Relaxed structures from a DFT study of interstitial H in amorphous In-Ga-Zn oxide (In:Ga:Zn = 1:3:6)

They can include metastable forms and reference structures, such as a clean host or a free molecule. Learned potentials proposed many of the starting structures, and made any amorphous part.

A periodic cell (Ga21HIn7O84Zn42, charge +1), relaxed in r2SCAN:
155
Lattice="12.5908 0 0 0 12.5908 0 0 0 12.5908" pbc="T T T"
O 7.487 7.28 0.029
O 2.75 7.384 0.189
Zn 1.408 0.369 0.262
Zn 0.249 3.623 0.513
O 11.057 4.307 0.526
Ga 1.217 6.453 0.524
O 10.606 9.302 0.598
Zn 10.745 7.354 0.971
Ga 11.731 10.683 1.15
O 7.722 0.292 1.216
Ga 9.511 0.789 1.177
Zn 8.931 10.295 1.276
O 8.255 4.035 1.426
O 1.448 4.828 1.44
Zn 4.661 10.915 1.382
Ga 6.454 3.289 1.492
O 5.42 9.065 1.55
O 10.299 11.781 1.481
O 3.873 2.262 1.558
O 12.584 7.22 1.647
O 5.715 4.983 1.667
In 7.56 6.091 1.665
O 2.903 10.154 1.769
In 3.529 8.225 1.937
O 1.812 0.146 2.222
Zn 2.889 3.723 2.183
O 9.504 6.62 2.214
Zn 10.055 3.777 2.307
O 9.966 1.829 2.636
O 0.082 10.268 2.676
Zn 6.751 0.456 2.886
Zn 3.65 0.966 2.919
Ga 1.769 10.958 2.946
O 5.024 12.108 2.854
O 6.512 2.361 3.041
O 8.11 10.127 3.027
Zn 0.389 4.775 3.234
Zn 6.564 8.95 3.198
Zn 0.706 1.252 3.268
O 1.305 3.013 3.296
O 3.449 6.727 3.278
Zn 0.018 8.373 3.252
Zn 4.995 5.602 3.393
O 6.805 6.979 3.464
O 11.137 4.641 3.615
Ga 10.237 6.237 3.835
O 3.814 4.024 3.924
Ga 10.269 1.151 4.302
O 11.153 7.692 4.411
O 1.52 8.38 4.475
O 12.061 1.081 4.612
O 5.362 9.438 4.614
Ga 8.415 11.029 4.587
O 2.487 11.134 4.633
O 7.425 0.02 4.673
In 5.423 2.921 4.684
O 4.141 1.179 4.841
Ga 2.41 6.845 4.815
In 4.62 11.355 4.769
O 10.039 11.95 4.915
Zn 2.264 3.582 4.963
O 1.242 5.371 4.969
O 9.035 5.527 5.059
Ga 7.33 6.183 5.056
O 5.911 5.016 5.172
O 9.415 2.163 5.599
Zn 1.645 9.808 5.834
O 7.927 9.999 6.019
O 12.298 10.168 5.994
Ga 7.896 1.185 6.075
Zn 9.848 4.052 6.124
Zn 12.574 2.106 6.165
Ga 11.337 11.691 6.249
O 6.61 2.456 6.279
In 11.316 8.385 6.335
Zn 6.179 8.921 6.265
O 1.968 2.396 6.428
O 3.37 6.648 6.354
O 7.11 7.158 6.588
Zn 4.87 5.434 6.747
Zn 0.29 5.479 6.717
O 11.719 3.783 6.752
O 4.888 11.709 6.778
In 3.692 0.975 6.897
O 12.134 0.462 7.186
O 12.522 7.21 7.446
O 9.62 8.271 7.565
O 2.259 9.139 7.61
Ga 8.796 9.963 7.622
O 7.965 0.352 7.707
O 4.295 3.738 7.682
O 10.293 11.043 7.713
O 9.15 5.11 7.827
Ga 8.441 6.851 7.844
O 4.918 8.913 7.754
O 2.411 12.236 7.838
Ga 3.545 7.65 7.912
Zn 3.569 10.617 7.986
Zn 6.059 2.726 8.084
Zn 2.35 3.39 8.059
Ga 0.873 0.315 8.447
O 1.059 4.821 8.465
In 6.2 12.178 8.506
O 4.937 1.278 8.602
Zn 12.155 3.448 8.648
O 4.803 6.264 8.564
Zn 0.842 8.296 8.762
O 7.466 10.219 8.869
O 0.996 2.071 9.086
O 7.696 2.899 9.291
Zn 8.615 1.099 9.44
Ga 9.118 4.174 9.385
Zn 5.775 9.359 9.432
Ga 10.911 11.657 9.369
Zn 4.337 4.587 9.47
O 7.763 7.125 9.517
O 4.799 11.056 9.529
O 2.461 7.23 9.572
O 0.162 11.694 9.65
O 10.483 0.82 9.666
O 10.861 3.78 10.026
Ga 1.714 5.577 10.03
Zn 5.96 6.767 10.045
O 2.77 4.078 10.443
O 0.103 8.922 10.417
O 10.136 10.429 10.464
O 7.412 12.547 10.532
Zn 8.288 10.678 10.584
Zn 1.95 2.332 10.793
O 5.615 4.972 10.945
Ga 0.848 10.503 10.939
Zn 6.908 3.439 11.038
O 5.193 8.325 10.953
O 2.624 10.209 11.02
Zn 3.786 11.756 10.96
Zn 11.313 1.748 11.118
O 8.512 4.697 11.068
Zn 3.196 8.368 11.133
Zn 8.594 6.72 11.201
Zn 10.924 8.83 11.173
Zn 11.291 5.277 11.34
O 0.605 5.709 11.489
O 2.865 0.807 11.568
O 10.457 6.988 11.586
H 5.192 5.034 11.817
O 0.402 2.02 12.099
O 9.733 1.739 12.242
Ga 6.914 12.256 12.287
O 6.175 2.438 12.447
Zn 9.341 3.59 12.427
O 7.557 10.42 12.385
Zn 4.458 1.48 12.534
Zn 6.365 8.802 12.465
O 0.291 11.386 12.48
O 5.093 12.116 12.498

A periodic cell (Ga21HIn7O84Zn42, charge +1), relaxed in HSE06:
155
Lattice="12.5908 0 0 0 12.5908 0 0 0 12.5908" pbc="T T T"
O 7.472 7.253 0.027
O 2.748 7.382 0.195
Zn 1.419 0.373 0.266
Zn 0.254 3.634 0.497
O 11.06 4.301 0.518
Ga 1.218 6.449 0.531
O 10.617 9.307 0.594
Zn 10.75 7.36 0.967
Ga 11.737 10.685 1.144
O 7.721 0.28 1.218
Ga 9.505 0.785 1.189
Zn 8.943 10.3 1.28
O 8.265 4.041 1.437
O 1.449 4.828 1.443
Zn 4.669 10.912 1.402
O 3.81 2.229 1.546
Ga 6.475 3.304 1.49
O 10.309 11.784 1.468
O 12.589 7.226 1.64
O 5.427 9.06 1.551
O 5.732 4.989 1.673
In 7.57 6.091 1.67
O 2.917 10.139 1.795
In 3.546 8.219 1.918
O 1.796 0.131 2.233
Zn 2.891 3.72 2.189
O 9.502 6.631 2.21
Zn 10.071 3.761 2.308
O 9.96 1.817 2.649
O 0.083 10.261 2.667
Zn 6.746 0.457 2.892
Zn 3.648 0.956 2.929
Ga 1.763 10.948 2.942
O 5.022 12.095 2.885
O 6.476 2.358 3.022
O 8.127 10.12 3.035
Zn 6.582 8.939 3.2
Zn 0.705 1.261 3.269
O 1.311 3.016 3.306
Zn 0.399 4.772 3.252
O 3.468 6.761 3.288
Zn 0.007 8.37 3.255
Zn 5.004 5.616 3.396
O 6.828 6.968 3.466
O 11.142 4.659 3.598
Ga 10.228 6.238 3.826
O 3.826 4.037 3.917
Ga 10.27 1.145 4.314
O 11.134 7.692 4.414
O 1.495 8.361 4.492
O 12.059 1.102 4.609
O 5.378 9.419 4.614
Ga 8.431 11.029 4.588
O 2.478 11.111 4.63
O 7.473 0.034 4.657
In 5.424 2.932 4.671
O 4.128 1.218 4.839
Ga 2.419 6.848 4.816
In 4.593 11.298 4.76
O 10.059 11.941 4.915
Zn 2.281 3.579 4.962
O 1.262 5.372 4.977
O 9.037 5.519 5.051
Ga 7.336 6.172 5.061
O 5.91 5.021 5.178
O 9.421 2.157 5.608
Zn 1.614 9.794 5.837
O 7.935 10.012 6.021
O 12.272 10.15 6.024
Ga 7.895 1.194 6.067
Zn 9.848 4.049 6.131
Zn 12.581 2.103 6.17
O 6.621 2.474 6.248
In 11.304 8.365 6.331
Zn 6.191 8.917 6.271
Ga 11.327 11.679 6.267
O 1.98 2.404 6.439
O 3.374 6.662 6.355
O 7.129 7.156 6.584
Zn 0.297 5.475 6.722
O 4.873 11.699 6.744
O 11.721 3.782 6.755
Zn 4.865 5.445 6.757
In 3.672 0.951 6.862
O 12.135 0.451 7.181
O 12.501 7.204 7.447
O 9.615 8.277 7.555
O 2.259 9.135 7.612
Ga 8.795 9.965 7.624
O 7.933 0.369 7.7
O 4.311 3.768 7.717
O 4.914 8.924 7.748
O 10.275 11.061 7.725
O 9.142 5.111 7.835
O 2.394 12.233 7.81
Ga 8.445 6.853 7.85
Ga 3.546 7.66 7.911
Zn 6.053 2.722 8.05
Zn 3.559 10.622 7.979
Zn 2.363 3.386 8.076
Ga 0.869 0.313 8.443
O 4.925 1.269 8.533
O 1.06 4.818 8.469
In 6.18 12.18 8.472
Zn 12.158 3.452 8.65
O 4.803 6.297 8.572
Zn 0.839 8.287 8.756
O 7.461 10.228 8.86
O 0.995 2.061 9.083
O 7.687 2.902 9.288
Zn 8.596 1.092 9.436
Ga 9.11 4.169 9.385
Zn 5.76 9.384 9.423
Ga 10.91 11.659 9.377
Zn 4.33 4.631 9.486
O 7.773 7.122 9.519
O 4.792 11.08 9.511
O 2.453 7.22 9.574
O 10.466 0.811 9.682
O 0.159 11.702 9.652
O 10.853 3.789 10.018
Ga 1.705 5.572 10.031
Zn 5.967 6.784 10.051
O 2.761 4.074 10.426
O 0.104 8.936 10.408
O 10.13 10.424 10.452
O 7.401 12.543 10.539
Zn 8.286 10.69 10.574
Zn 1.948 2.317 10.789
O 5.198 8.345 10.948
Ga 0.852 10.508 10.936
Zn 6.896 3.451 11.03
O 5.615 4.989 10.953
O 2.623 10.207 11.021
Zn 3.795 11.747 10.972
Zn 11.302 1.738 11.134
O 8.513 4.685 11.067
Zn 3.194 8.362 11.13
Zn 8.594 6.707 11.206
Zn 10.931 8.834 11.17
Zn 11.29 5.283 11.336
O 0.609 5.701 11.496
O 2.876 0.805 11.566
O 10.455 6.991 11.583
H 5.215 5.055 11.83
O 0.405 2.02 12.1
O 9.735 1.74 12.266
Ga 6.919 12.238 12.29
Zn 9.344 3.593 12.433
O 7.566 10.413 12.381
Zn 4.469 1.476 12.546
O 6.172 2.462 12.454
Zn 6.375 8.792 12.468
O 0.302 11.382 12.48
O 5.102 12.107 12.511

A periodic cell (Ga21In7O84Zn42), relaxed in r2SCAN:
154
Lattice="12.5908 0 0 0 12.5908 0 0 0 12.5908" pbc="T T T"
O 7.594 7.371 0.118
O 2.711 7.416 0.192
Zn 1.422 0.363 0.28
Zn 0.266 3.635 0.497
O 11.062 4.292 0.526
Ga 1.205 6.449 0.527
O 10.606 9.301 0.602
Zn 10.711 7.348 0.968
Ga 11.736 10.679 1.146
Ga 9.522 0.787 1.192
O 7.743 0.259 1.254
Zn 8.925 10.298 1.273
O 8.261 4.031 1.431
Zn 4.672 10.926 1.41
Ga 6.462 3.288 1.51
O 1.451 4.832 1.46
O 10.312 11.779 1.486
O 3.855 2.274 1.565
O 12.56 7.216 1.638
O 5.418 9.069 1.554
In 7.554 6.092 1.687
O 5.751 4.972 1.78
O 2.909 10.166 1.785
In 3.525 8.23 1.926
O 1.809 0.145 2.241
Zn 2.914 3.755 2.215
O 9.514 6.581 2.232
Zn 10.062 3.789 2.295
O 9.961 1.837 2.648
O 0.085 10.267 2.675
Zn 6.751 0.462 2.905
Zn 3.651 0.995 2.943
O 5.014 12.13 2.879
O 8.121 10.131 3.034
Ga 1.771 10.956 2.965
O 6.503 2.359 3.069
Zn 0.391 4.751 3.242
Zn 0.001 8.37 3.241
Zn 6.561 8.968 3.206
Zn 0.71 1.262 3.279
O 1.337 3.012 3.328
O 3.444 6.726 3.263
Zn 5.003 5.625 3.452
O 6.821 7.011 3.498
O 11.143 4.622 3.629
Ga 10.246 6.218 3.853
O 3.816 4.042 3.971
Ga 10.26 1.175 4.318
O 11.149 7.688 4.417
O 1.521 8.395 4.441
O 12.053 1.115 4.614
O 5.376 9.496 4.625
Ga 8.417 11.036 4.592
O 7.418 0.018 4.695
In 5.433 2.936 4.721
O 2.48 11.138 4.654
Ga 2.392 6.85 4.792
In 4.611 11.405 4.81
O 4.127 1.202 4.878
O 10.039 11.966 4.918
Zn 2.271 3.586 5.008
O 1.228 5.378 4.969
O 9.038 5.528 5.082
Ga 7.341 6.207 5.086
O 5.931 5.027 5.206
O 9.397 2.167 5.622
Zn 1.641 9.792 5.836
O 7.954 9.998 6.022
O 12.291 10.167 5.967
Ga 7.89 1.17 6.108
Zn 12.569 2.119 6.181
Zn 9.816 4.057 6.163
Ga 11.338 11.689 6.246
O 6.603 2.437 6.322
O 3.364 6.683 6.316
In 11.285 8.401 6.337
Zn 6.187 8.942 6.265
O 1.943 2.421 6.481
O 7.127 7.195 6.604
Zn 0.264 5.493 6.707
O 11.688 3.79 6.755
Zn 4.828 5.425 6.75
O 4.898 11.765 6.813
In 3.732 1.06 6.969
O 12.149 0.45 7.172
O 12.527 7.242 7.417
O 4.273 3.684 7.606
O 9.62 8.279 7.6
O 2.261 9.161 7.616
Ga 8.799 9.973 7.638
O 7.983 0.325 7.729
O 4.913 8.95 7.737
O 10.312 11.034 7.716
O 9.123 5.135 7.873
Ga 8.414 6.878 7.902
Ga 3.552 7.662 7.895
O 2.454 12.293 7.9
Zn 3.585 10.643 8.003
Zn 6.106 2.747 8.145
Zn 2.318 3.424 8.123
Ga 0.87 0.313 8.452
O 0.988 4.858 8.455
O 4.746 6.283 8.521
Zn 12.129 3.456 8.648
In 6.212 12.178 8.557
O 4.985 1.299 8.682
Zn 0.842 8.295 8.761
O 7.469 10.226 8.877
O 0.917 2.052 9.119
O 7.747 2.87 9.327
Ga 9.103 4.173 9.422
Zn 4.428 4.494 9.44
Zn 5.803 9.295 9.424
Ga 10.92 11.637 9.38
Zn 8.635 1.096 9.466
O 7.711 7.22 9.55
O 2.436 7.236 9.575
O 4.823 11.023 9.559
O 0.174 11.657 9.632
O 10.502 0.796 9.682
O 10.854 3.765 10.046
Ga 1.72 5.569 10.01
Zn 5.92 6.636 10.099
O 2.724 4 10.252
O 0.101 8.913 10.423
O 10.128 10.412 10.463
Zn 8.278 10.667 10.606
O 7.429 12.542 10.555
Zn 1.939 2.296 10.79
O 5.639 4.89 10.784
Ga 0.862 10.488 10.942
O 5.205 8.288 10.954
O 2.636 10.197 11.033
Zn 3.806 11.743 10.98
Zn 11.325 1.757 11.118
Zn 6.835 3.505 11.082
O 8.539 4.731 11.099
Zn 3.217 8.348 11.121
Zn 8.556 6.737 11.211
Zn 10.921 8.819 11.175
Zn 11.283 5.273 11.347
O 0.627 5.651 11.5
O 2.878 0.8 11.585
O 10.45 6.983 11.58
O 0.411 2.01 12.121
O 9.748 1.727 12.254
Ga 6.917 12.283 12.309
Zn 9.325 3.573 12.425
O 7.544 10.431 12.399
Zn 4.473 1.503 12.543
O 6.239 2.367 12.496
Zn 6.359 8.791 12.459
O 0.3 11.382 12.477
O 5.097 12.123 12.524

A periodic cell (Ga21HIn7O84Zn42, charge -1), relaxed in r2SCAN:
155
Lattice="12.5908 0 0 0 12.5908 0 0 0 12.5908" pbc="T T T"
O 7.712 7.439 0.206
O 2.675 7.56 0.208
Zn 1.487 0.428 0.301
Ga 1.233 6.491 0.445
O 11.128 4.242 0.619
O 10.681 9.242 0.63
Zn 0.278 3.413 0.936
Zn 10.71 7.286 1.04
Ga 11.743 10.701 1.113
O 7.691 0.354 1.184
Ga 9.5 0.771 1.166
O 1.581 4.92 1.329
Zn 8.947 10.172 1.26
Zn 4.671 10.965 1.36
O 10.258 11.737 1.428
O 3.716 2.172 1.52
O 8.296 4.087 1.472
O 5.406 9.088 1.531
Ga 6.519 3.353 1.553
O 5.772 5.024 1.832
In 7.567 6.156 1.776
O 12.577 7.03 1.777
O 2.906 10.235 1.792
In 3.495 8.295 1.964
Zn 2.915 3.762 2.059
O 1.723 0.167 2.301
Zn 10.083 3.771 2.352
O 9.495 6.663 2.361
O 9.899 1.811 2.645
O 0.072 10.25 2.647
Zn 6.704 0.48 2.854
O 0.994 3.087 2.887
O 4.985 12.137 2.863
Zn 3.578 0.966 2.96
Zn 0.304 5.19 2.993
O 8.107 10.078 3.006
Ga 1.744 10.973 2.986
O 6.442 2.379 3.076
Zn 6.506 8.97 3.213
Zn 0.605 1.313 3.335
O 3.453 6.781 3.292
Zn 12.504 8.397 3.309
Zn 4.939 5.608 3.471
O 11.155 4.672 3.637
O 6.764 7.014 3.587
O 3.699 3.993 3.87
Ga 10.181 6.186 3.982
Ga 10.133 1.132 4.315
O 1.53 8.456 4.383
O 11.117 7.661 4.521
O 11.927 1.024 4.634
O 5.356 9.544 4.641
Ga 8.377 10.991 4.564
O 7.4 12.578 4.62
In 5.323 2.911 4.724
Zn 1.996 3.668 4.702
O 2.473 11.15 4.664
Ga 2.355 6.898 4.786
In 4.594 11.466 4.837
O 4.087 1.158 4.894
O 1.113 5.488 4.853
O 9.98 11.922 4.932
O 8.931 5.428 5.128
O 5.825 4.97 5.248
Ga 7.254 6.163 5.164
O 9.283 2.145 5.614
Zn 1.64 9.805 5.833
O 12.285 10.175 5.888
O 7.945 9.964 6.009
Ga 7.822 1.077 6.109
O 1.574 2.518 6.103
Zn 12.284 2.162 6.175
Ga 11.365 11.718 6.199
O 3.297 6.679 6.321
Zn 6.171 8.937 6.264
O 6.395 2.203 6.369
Zn 9.631 4.012 6.394
In 11.243 8.462 6.419
Zn 0.186 5.519 6.68
O 7.084 7.18 6.66
Zn 4.652 5.291 6.769
O 5.008 11.776 6.845
O 11.555 3.858 6.851
In 4.093 1.197 7.08
O 12.166 0.444 7.189
O 3.949 3.445 7.35
O 12.565 7.295 7.405
O 8.074 0.069 7.629
O 2.289 9.243 7.606
Ga 8.794 10.069 7.619
Zn 2.06 3.362 7.746
O 9.571 8.333 7.654
O 10.408 10.979 7.708
O 4.93 8.887 7.763
Ga 3.538 7.654 7.903
O 2.634 12.504 7.914
O 9.206 5.285 7.993
Ga 8.368 6.934 7.985
Zn 3.63 10.711 7.982
Zn 6.612 2.686 8.293
Ga 0.967 0.37 8.392
O 1.027 4.881 8.433
O 4.565 6.123 8.54
O 8.558 2.669 8.624
Zn 12.116 3.533 8.716
In 6.317 12.125 8.651
O 5.288 1.343 8.828
Zn 0.869 8.342 8.768
O 7.511 10.175 8.926
O 0.979 2.125 9.061
Zn 4.346 4.118 9.234
Zn 8.888 0.932 9.315
O 6.221 4.177 9.387
Zn 5.849 9.221 9.438
Ga 11.098 11.515 9.378
Ga 9.163 4.154 9.452
O 0.361 11.59 9.521
O 7.593 7.21 9.623
O 2.453 7.316 9.554
O 4.857 10.984 9.566
O 10.698 0.646 9.793
Ga 1.828 5.596 9.965
Zn 5.812 6.425 10.018
O 10.918 3.786 10.173
O 2.85 4.101 10.416
O 0.17 8.942 10.461
O 10.25 10.31 10.454
O 7.603 12.501 10.532
Zn 8.414 10.599 10.617
Zn 1.952 2.4 10.789
O 5.202 8.227 10.938
Zn 3.837 11.822 10.925
Ga 0.935 10.524 10.968
O 8.458 4.663 11.096
Zn 3.252 8.405 11.119
O 2.7 10.259 11.112
Zn 11.388 1.765 11.182
Zn 8.54 6.706 11.237
Zn 11.006 8.709 11.21
Zn 6.458 4.169 11.289
O 0.656 5.862 11.38
O 2.913 0.855 11.543
Zn 11.415 5.219 11.47
H 5.695 5.639 11.546
O 10.448 6.905 11.658
O 0.476 2.05 12.159
O 9.793 1.756 12.278
Ga 6.979 12.209 12.25
Zn 9.337 3.592 12.441
Zn 6.343 8.713 12.435
O 7.581 10.38 12.379
Zn 4.529 1.563 12.504
O 6.127 2.69 12.466
O 0.308 11.444 12.465
O 5.157 12.173 12.479

A periodic cell (Ga21HIn7O84Zn42, charge -1), relaxed in HSE06:
155
Lattice="12.5908 0 0 0 12.5908 0 0 0 12.5908" pbc="T T T"
O 7.691 7.401 0.2
O 2.675 7.556 0.21
Zn 1.493 0.427 0.301
Ga 1.235 6.488 0.445
O 11.127 4.235 0.613
O 10.69 9.248 0.635
Zn 0.286 3.422 0.918
Zn 10.709 7.29 1.035
Ga 11.751 10.703 1.112
O 7.692 0.332 1.186
Ga 9.493 0.768 1.175
O 1.585 4.922 1.323
Zn 8.957 10.19 1.27
Zn 4.681 10.962 1.387
O 10.274 11.744 1.419
O 3.685 2.156 1.519
O 8.293 4.09 1.481
O 5.415 9.084 1.534
Ga 6.52 3.364 1.557
O 5.779 5.031 1.841
In 7.569 6.152 1.781
O 12.579 7.031 1.768
O 2.92 10.217 1.816
In 3.517 8.287 1.939
Zn 2.916 3.759 2.064
O 1.723 0.156 2.309
Zn 10.087 3.754 2.352
O 9.487 6.669 2.352
O 0.078 10.249 2.641
O 9.873 1.799 2.657
Zn 6.712 0.485 2.865
O 0.997 3.096 2.88
O 4.992 12.133 2.89
Zn 3.586 0.96 2.967
Zn 0.303 5.188 2.992
O 8.124 10.081 3.023
Ga 1.746 10.966 2.984
O 6.413 2.38 3.067
Zn 6.521 8.97 3.221
Zn 0.605 1.321 3.32
O 3.465 6.813 3.299
Zn 12.5 8.396 3.303
Zn 4.939 5.618 3.474
O 11.147 4.686 3.622
O 6.779 7.01 3.586
O 3.707 3.997 3.87
Ga 10.169 6.19 3.967
Ga 10.129 1.126 4.324
O 1.502 8.445 4.405
O 11.098 7.662 4.512
O 7.457 0.011 4.611
O 11.919 1.064 4.61
O 5.376 9.557 4.646
Ga 8.395 10.997 4.575
In 5.323 2.917 4.721
Zn 1.997 3.674 4.695
O 2.471 11.133 4.663
O 1.122 5.493 4.845
Ga 2.355 6.905 4.781
In 4.573 11.448 4.841
O 4.091 1.171 4.904
O 10.005 11.915 4.939
O 8.93 5.433 5.12
O 5.822 4.975 5.247
Ga 7.254 6.16 5.163
O 9.292 2.144 5.622
Zn 1.615 9.8 5.837
O 12.26 10.156 5.935
O 7.956 9.98 6.02
Ga 7.824 1.095 6.111
O 1.57 2.533 6.097
Zn 12.287 2.159 6.164
Ga 11.345 11.697 6.235
O 3.29 6.684 6.316
Zn 6.182 8.942 6.269
O 6.407 2.229 6.35
Zn 9.642 4.019 6.384
In 11.24 8.428 6.407
Zn 0.196 5.51 6.682
O 7.106 7.185 6.65
Zn 4.628 5.282 6.759
O 4.999 11.777 6.83
O 11.56 3.858 6.852
In 4.092 1.19 7.07
O 12.174 0.433 7.173
O 3.941 3.438 7.355
O 12.551 7.284 7.408
O 8.053 0.091 7.631
O 9.579 8.329 7.641
O 2.294 9.242 7.606
Ga 8.8 10.055 7.63
O 10.384 11.001 7.74
Zn 2.053 3.347 7.75
O 4.929 8.883 7.758
Ga 3.539 7.655 7.896
O 2.626 12.517 7.896
O 9.204 5.281 7.992
Ga 8.377 6.93 7.98
Zn 3.625 10.721 7.978
Zn 6.605 2.69 8.287
Ga 0.962 0.368 8.384
O 1.03 4.876 8.438
O 4.563 6.126 8.529
O 8.544 2.67 8.645
In 6.315 12.127 8.638
Zn 12.116 3.538 8.717
O 5.29 1.333 8.794
Zn 0.873 8.334 8.761
O 7.511 10.178 8.924
O 0.974 2.118 9.058
Zn 4.337 4.133 9.227
Zn 8.88 0.931 9.318
O 6.207 4.173 9.39
Zn 5.834 9.241 9.431
Ga 11.095 11.521 9.399
Ga 9.162 4.153 9.451
O 2.453 7.306 9.547
O 0.356 11.603 9.526
O 7.609 7.202 9.614
O 4.856 11.002 9.553
O 10.69 0.646 9.803
Ga 1.826 5.591 9.966
Zn 5.821 6.431 9.999
O 10.915 3.796 10.169
O 2.843 4.099 10.414
O 0.169 8.955 10.447
O 10.247 10.314 10.463
O 7.589 12.494 10.538
Zn 8.41 10.605 10.614
Zn 1.952 2.387 10.784
O 5.206 8.239 10.931
Zn 3.845 11.809 10.941
Ga 0.939 10.526 10.961
O 8.46 4.655 11.091
Zn 3.254 8.396 11.113
O 2.699 10.253 11.105
Zn 11.376 1.766 11.195
Zn 8.54 6.692 11.236
Zn 11.015 8.716 11.213
Zn 6.458 4.163 11.284
O 0.66 5.865 11.382
O 2.921 0.852 11.542
Zn 11.415 5.228 11.467
H 5.694 5.649 11.541
O 10.447 6.911 11.655
O 0.478 2.043 12.159
O 9.79 1.757 12.297
Ga 6.979 12.193 12.255
Zn 9.331 3.595 12.446
Zn 6.35 8.7 12.437
O 7.588 10.373 12.382
Zn 4.53 1.556 12.521
O 6.117 2.701 12.48
O 0.32 11.432 12.466
O 5.161 12.162 12.491

A periodic cell (Ga21HIn7O84Zn42, charge +1), relaxed in r2SCAN:
155
Lattice="12.5908 0 0 0 12.5908 0 0 0 12.5908" pbc="T T T"
O 7.495 7.307 0.042
Zn 1.392 0.358 0.244
O 2.748 7.38 0.186
Zn 0.237 3.656 0.439
O 11.027 4.305 0.499
Ga 1.226 6.434 0.517
H 5.281 5.139 0.609
O 10.605 9.301 0.591
Zn 10.776 7.358 0.951
Ga 11.725 10.685 1.139
O 7.714 0.305 1.233
Ga 9.51 0.784 1.177
Zn 8.924 10.286 1.267
Ga 6.467 3.165 1.422
O 8.208 4.043 1.411
O 1.457 4.798 1.425
Zn 4.682 10.924 1.381
O 4.011 2.301 1.55
O 5.652 4.941 1.496
O 5.407 9.055 1.549
O 10.289 11.775 1.484
In 7.646 6.093 1.634
O 0.013 7.22 1.639
O 2.906 10.193 1.754
In 3.489 8.259 1.928
O 1.833 0.173 2.205
Zn 2.911 3.699 2.163
O 9.549 6.63 2.221
Zn 10.083 3.762 2.261
O 9.934 1.837 2.634
O 0.088 10.28 2.662
Zn 6.755 0.476 2.908
Zn 3.668 0.986 2.898
Ga 1.768 10.981 2.938
O 5.034 12.119 2.859
O 6.546 2.405 3.048
O 8.123 10.079 3.028
Zn 0.431 4.733 3.233
O 3.427 6.733 3.24
Zn 0.021 8.383 3.246
Zn 6.559 8.925 3.173
Zn 0.72 1.263 3.261
O 1.396 2.999 3.32
O 6.756 6.867 3.413
Zn 4.987 5.688 3.503
O 11.173 4.616 3.573
Ga 10.291 6.208 3.832
O 3.871 4.067 3.881
Ga 10.261 1.172 4.305
O 11.18 7.673 4.417
O 1.55 8.404 4.435
O 12.056 1.156 4.58
O 5.366 9.417 4.587
Ga 8.428 11.022 4.57
O 2.482 11.145 4.626
O 7.438 0.013 4.669
In 5.437 2.929 4.7
O 4.124 1.223 4.825
Ga 2.407 6.857 4.806
In 4.615 11.338 4.759
O 10.052 11.956 4.892
Zn 2.338 3.604 4.979
O 1.262 5.37 4.959
O 9.056 5.493 5.022
Ga 7.361 6.152 5.056
O 5.928 5.01 5.214
O 9.396 2.16 5.609
Zn 1.64 9.807 5.829
O 7.94 9.999 6.006
O 12.29 10.157 5.965
Ga 7.89 1.167 6.093
Zn 9.832 4.041 6.148
Zn 0.018 2.124 6.157
Zn 6.189 8.928 6.248
Ga 11.333 11.68 6.237
O 6.595 2.425 6.299
O 3.402 6.662 6.318
In 11.292 8.388 6.341
O 1.996 2.444 6.458
O 7.137 7.175 6.547
O 11.705 3.785 6.734
Zn 0.283 5.476 6.699
Zn 4.89 5.442 6.808
O 4.887 11.722 6.753
In 3.694 0.988 6.894
O 12.147 0.457 7.138
O 12.525 7.217 7.417
O 9.608 8.275 7.582
O 2.259 9.132 7.599
Ga 8.79 9.972 7.62
O 7.967 0.322 7.712
O 4.325 3.756 7.72
O 4.917 8.936 7.712
O 10.301 11.035 7.703
O 9.114 5.128 7.832
O 2.41 12.233 7.817
Ga 8.405 6.871 7.873
Ga 3.558 7.65 7.9
Zn 3.574 10.615 7.972
Zn 6.051 2.731 8.115
Zn 2.377 3.416 8.124
Ga 0.863 0.298 8.423
O 1.016 4.832 8.443
In 6.191 12.163 8.509
O 4.932 1.261 8.602
Zn 12.145 3.442 8.629
O 4.787 6.309 8.578
Zn 0.841 8.283 8.751
O 7.459 10.22 8.859
O 0.944 2.042 9.077
O 7.699 2.891 9.299
Zn 8.598 1.104 9.447
Ga 9.096 4.168 9.381
Zn 5.79 9.295 9.401
Ga 10.899 11.65 9.367
O 7.697 7.192 9.523
O 4.8 11.02 9.52
Zn 4.427 4.573 9.557
O 2.432 7.224 9.572
O 0.152 11.675 9.626
O 10.47 0.811 9.657
O 10.846 3.773 10.012
Ga 1.706 5.561 10.005
Zn 5.928 6.666 10.182
O 2.72 4.008 10.298
O 0.088 8.914 10.404
O 10.114 10.427 10.457
O 7.407 12.538 10.529
Zn 8.262 10.675 10.586
Zn 1.922 2.291 10.765
Ga 0.842 10.492 10.923
Zn 6.798 3.565 11.007
O 5.549 4.977 11.029
O 5.191 8.334 10.957
O 2.614 10.195 11.025
Zn 3.793 11.726 10.954
Zn 11.303 1.748 11.097
O 8.52 4.733 11.059
Zn 3.202 8.351 11.115
Zn 8.575 6.751 11.171
Zn 10.911 8.835 11.156
Zn 11.268 5.283 11.305
O 0.608 5.651 11.494
O 2.858 0.792 11.562
O 10.446 6.994 11.575
O 0.388 2.012 12.091
O 9.734 1.736 12.246
Ga 6.909 12.3 12.285
O 6.241 2.336 12.384
Zn 9.305 3.579 12.387
O 7.546 10.441 12.397
Zn 4.453 1.478 12.485
Zn 6.351 8.827 12.451
O 0.277 11.384 12.462
O 5.09 12.113 12.492
